Relaxed surfaces of TiAl2Ag2 (Cmmm)

Miller indices refer to the conventional cell with roughly a = 4.0 Å, b = 20.4 Å, c = 4.0 Å. A slab's termination, or an adsorbate's site, needn't be the most stable one. Unless it was free, the lattice is the bulk crystal's, which may come from another functional.

A (010) slab (4 Ag, 4 Al and 2 Ti atoms), relaxed in r2SCAN:
10
Lattice="4.0055 0 0 0 4.0018 0 0 0 22.7292" pbc="T T F"
Ag 0 0 7.441
Ag 2.003 2.001 7.435
Al 2.003 0 9.335
Ti 0 2.001 9.536
Al 0 0 11.365
Al 2.003 2.001 11.365
Ti 0 2.001 13.193
Al 2.003 0 13.394
Ag 0 0 15.289
Ag 2.003 2.001 15.294

A (010) slab with F added as an adsorbate (16 Ag, 16 Al, 1 F and 8 Ti atoms), relaxed in r2SCAN with the first 24 atoms held:
41
Lattice="-8.011 0 0 -4.0055 -8.0037 0 0 0 22.7292" pbc="T T F"
Ag -10.014 -6.003 6.185
Ag -6.008 -6.003 6.185
Ag -8.011 -4.002 6.191
Ag -4.006 -4.002 6.191
Ag -6.008 -2.001 6.185
Ag -2.003 -2.001 6.185
Ag -4.006 0 6.191
Ag 0 0 6.191
Al -6.008 -4.002 8.085
Al -2.003 -4.002 8.085
Al -6.008 0 8.085
Al -2.003 0 8.085
Ti -8.011 -6.003 8.286
Ti -4.006 -6.003 8.286
Ti -8.011 -2.001 8.286
Ti -4.006 -2.001 8.286
Al -10.014 -6.003 10.115
Al -6.008 -6.003 10.115
Al -8.011 -4.002 10.115
Al -4.006 -4.002 10.115
Al -6.008 -2.001 10.115
Al -2.003 -2.001 10.115
Al -4.006 0 10.115
Al 0 0 10.115
Ti -8.011 -2.001 11.899
Ti -8.011 -5.977 11.953
Ti -4.006 -6.029 11.953
Ti -4.006 -2.001 11.971
Al -6.011 -3.995 12.153
Al -2 -3.995 12.153
Al -6.011 -0.007 12.153
Al -2 -0.007 12.153
Ag -8.012 -7.956 14.061
Ag -4.006 -7.951 14.054
Ag -10.015 -6.003 14.052
Ag -6.008 -6.003 14.053
Ag -8.011 -4.057 14.053
Ag -4.007 -4.05 14.061
Ag -5.921 -2.002 14.061
Ag -2.092 -2.002 14.06
F -8.01 -2.003 15.308

A (010) slab with F added as an adsorbate (16 Ag, 16 Al, 1 F and 8 Ti atoms), relaxed in r2SCAN with the first 24 atoms held:
41
Lattice="-8.011 0 0 -4.0055 -8.0037 0 0 0 22.7292" pbc="T T F"
Ag -10.014 -6.003 6.185
Ag -6.008 -6.003 6.185
Ag -8.011 -4.002 6.191
Ag -4.006 -4.002 6.191
Ag -6.008 -2.001 6.185
Ag -2.003 -2.001 6.185
Ag -4.006 0 6.191
Ag 0 0 6.191
Al -6.008 -4.002 8.085
Al -2.003 -4.002 8.085
Al -6.008 0 8.085
Al -2.003 0 8.085
Ti -8.011 -6.003 8.286
Ti -4.006 -6.003 8.286
Ti -8.011 -2.001 8.286
Ti -4.006 -2.001 8.286
Al -10.014 -6.003 10.115
Al -6.008 -6.003 10.115
Al -8.011 -4.002 10.115
Al -4.006 -4.002 10.115
Al -6.008 -2.001 10.115
Al -2.003 -2.001 10.115
Al -4.006 0 10.115
Al 0 0 10.115
Ti -8.016 -5.991 11.929
Ti -4 -5.991 11.929
Ti -8.016 -2.011 11.927
Ti -4 -2.011 11.927
Al -2.003 -4 12.106
Al -10.014 -7.977 12.162
Al -6.008 -4.001 12.191
Al -2.003 -0.025 12.163
Ag -6.008 -6.021 14.024
Ag -6.008 -1.981 14.022
Ag -8.01 0 14.025
Ag -4.006 0 14.025
Ag -10.014 -6 14.058
Ag -7.998 -4.002 14.064
Ag -4.018 -4.002 14.064
Ag -2.003 -2 14.059
F -2.003 -3.984 15.463
